Relaxed point defects in Zr2CN (R-3m)

Each is one defect in a periodic cell, named by the atoms that it adds and removes. Nearby atoms may have rearranged, and its site needn't be the most stable one. Unless it was free, the lattice is the bulk crystal's, which may come from another functional.

Nb in place of one Zr atom (C16N16NbZr31), relaxed in r2SCAN:
64
Lattice="6.576 -3.7966 -5.3725 0 7.5933 -5.3725 6.576 3.7966 5.3725" pbc="T T T"
C 6.58 3.799 -10.738
Zr 6.58 1.913 -9.401
Zr 4.947 4.742 -9.401
Zr 8.213 4.742 -9.401
N 6.58 0.011 -8.058
N 4.938 2.851 -8.056
N 8.222 2.851 -8.056
N 3.3 5.692 -8.058
N 6.58 5.695 -8.056
N 9.86 5.692 -8.058
Zr 6.58 -1.895 -6.698
Zr 4.937 0.97 -6.712
Zr 8.223 0.97 -6.712
Zr 3.308 3.791 -6.712
Zr 9.851 3.791 -6.712
Zr 1.649 6.646 -6.698
Zr 4.951 6.636 -6.712
Zr 8.209 6.636 -6.712
Zr 11.511 6.646 -6.698
Nb 6.58 3.799 -6.593
C 4.935 -0.948 -5.372
C 3.296 1.903 -5.375
C 6.58 1.925 -5.385
C 1.647 4.748 -5.372
C 4.957 4.736 -5.385
C 8.202 4.736 -5.385
Zr 6.58 0.032 -4.063
Zr 3.318 5.682 -4.063
Zr 9.842 5.682 -4.063
Zr 4.938 2.851 -4.046
Zr 8.222 2.851 -4.046
Zr 6.58 5.694 -4.046
N 4.933 0.949 -2.68
N 8.226 0.949 -2.68
N 1.648 0.952 -2.684
N 3.289 3.798 -2.68
N 6.58 3.799 -2.686
N 9.871 3.798 -2.68
N 4.935 6.65 -2.68
N 8.225 6.65 -2.68
Zr 3.29 1.9 -1.329
Zr 6.58 1.902 -1.323
Zr 9.869 1.9 -1.329
Zr 4.937 4.747 -1.323
Zr 8.222 4.747 -1.323
Zr 6.58 7.597 -1.329
C 3.292 0.003 0.001
C 6.58 -0.002 -0.002
C 9.868 0.003 0.001
C 1.649 2.849 0.001
C 4.934 2.849 0.002
C 8.225 2.849 0.002
C 3.288 5.699 -0.002
C 6.58 5.699 0.002
C 4.937 8.544 0.001
Zr 4.934 0.952 1.329
Zr 8.226 0.952 1.329
Zr 3.291 3.797 1.329
Zr 6.58 3.799 1.335
Zr 9.868 3.797 1.329
Zr 4.937 6.648 1.329
Zr 8.223 6.648 1.329
N 6.58 1.9 2.689
N 4.935 4.748 2.689

Nb in place of one C atom (C15N16NbZr32), relaxed in r2SCAN:
64
Lattice="6.576 -3.7966 -5.3725 0 7.5933 -5.3725 6.576 3.7966 5.3725" pbc="T T T"
Zr 8.327 4.807 -8.842
N 4.939 2.851 -8.032
N 8.24 2.794 -7.908
N 6.539 5.739 -7.908
Zr 8.217 0.942 -6.691
Zr 4.925 6.645 -6.691
Zr 6.543 3.777 -6.619
Zr 9.904 3.766 -6.615
Zr 8.214 6.694 -6.615
C 9.847 1.869 -5.358
C 6.542 7.593 -5.358
C 6.559 1.876 -5.34
C 4.904 4.742 -5.34
C 8.215 4.743 -5.321
Zr 6.574 -0.065 -4.073
Zr 3.231 5.725 -4.073
Zr 4.924 -2.83 -4.006
Zr 9.865 0.004 -4.029
Zr 4.914 2.837 -4.03
Zr 8.198 2.83 -4.021
Zr 0.011 5.68 -4.006
Zr 6.55 5.684 -4.021
Zr 9.88 5.704 -4.031
Zr 4.936 8.541 -4.029
N 4.913 0.939 -2.69
N 8.2 0.939 -2.675
N 3.269 3.785 -2.69
N 6.552 3.783 -2.685
N 9.841 3.803 -2.697
N 13.139 3.889 -2.747
N 4.913 6.632 -2.675
N 8.214 6.621 -2.697
N 9.938 9.434 -2.747
Zr 8.205 4.737 -1.353
Zr 3.245 1.873 -1.319
Zr 6.548 1.891 -1.344
Zr 9.846 1.907 -1.337
Zr 4.912 4.725 -1.344
Zr 11.482 4.755 -1.323
Zr 6.574 7.573 -1.337
Zr 9.859 7.566 -1.323
C 3.176 -0.002 -0.004
C 9.887 0.009 0.012
Nb 0.81 0.468 -0.04
C 1.587 2.751 -0.004
C 4.901 2.829 -0.018
C 8.207 2.838 -0.032
C 11.478 2.869 -0.038
C 6.561 5.688 -0.032
C 9.856 5.69 -0.015
C 8.224 8.506 -0.038
C 4.952 8.558 0.012
Zr 8.212 0.913 1.284
Zr 6.57 3.793 1.275
Zr 9.87 3.804 1.286
Zr 8.229 6.646 1.286
Zr 4.896 6.656 1.284
N 6.558 1.857 2.622
N 4.887 4.751 2.622
N 8.231 4.752 2.553
N 3.423 1.976 2.793
Zr 8.28 2.656 3.748
Zr 6.44 5.843 3.747
Zr 4.958 2.863 4.04

Nb in place of one N atom (C16N15NbZr32), relaxed in r2SCAN:
64
Lattice="6.576 -3.7966 -5.3725 0 7.5933 -5.3725 6.576 3.7966 5.3725" pbc="T T T"
Zr 8.199 4.734 -9.408
N 8.19 2.849 -8.047
N 6.562 5.668 -8.047
N 9.845 5.684 -8.03
Zr 4.955 0.94 -6.69
Zr 3.292 3.822 -6.69
Zr 9.862 3.785 -6.703
Zr 8.209 6.649 -6.703
Zr 11.494 6.636 -6.677
Zr 6.576 3.796 -6.633
C 6.58 1.808 -5.426
C 11.483 4.741 -5.351
C 4.857 4.794 -5.426
C 9.848 7.574 -5.351
C 13.13 7.581 -5.358
C 3.336 1.926 -5.297
C 8.167 4.715 -5.28
Zr 8.37 2.463 -4.168
Zr 6.32 6.017 -4.166
Zr 6.564 -0.058 -4.054
Zr 3.232 5.713 -4.053
Zr 3.304 -0.025 -3.984
Zr 1.631 2.874 -3.984
Zr 4.94 2.852 -4.038
Zr 9.812 5.665 -4.013
Zr 13.129 5.699 -4.031
Zr 11.5 8.52 -4.031
Nb 7.225 4.169 -3.103
N 8.262 0.824 -2.683
N 1.642 0.948 -2.652
N 4.933 0.931 -2.697
N 3.273 3.806 -2.696
N 9.872 3.766 -2.664
N 13.137 3.788 -2.683
N 11.489 6.633 -2.667
N 4.846 6.743 -2.682
N 8.198 6.668 -2.664
N 9.849 9.484 -2.683
Zr 4.883 -0.932 -1.372
Zr 6.602 1.912 -1.356
Zr 1.635 4.694 -1.373
Zr 4.957 4.762 -1.356
Zr 3.298 1.904 -1.339
Zr 9.864 1.908 -1.318
Zr 13.141 1.873 -1.318
Zr 6.584 7.589 -1.318
Zr 8.193 10.444 -1.318
Zr 8.347 4.821 -1.056
C 6.56 0.113 -0.078
C 3.378 5.624 -0.079
C 3.255 0.019 -0.007
C 1.644 2.809 -0.007
C 11.504 2.821 0.013
C 4.946 2.856 -0.015
C 8.195 8.553 0.013
C 8.255 2.843 0.069
C 6.589 5.728 0.069
Zr 4.887 1.027 1.324
Zr 8.221 0.975 1.339
Zr 3.333 3.718 1.324
Zr 4.955 6.632 1.339
Zr 6.581 3.799 1.354
N 6.559 1.91 2.701
N 4.934 4.725 2.701
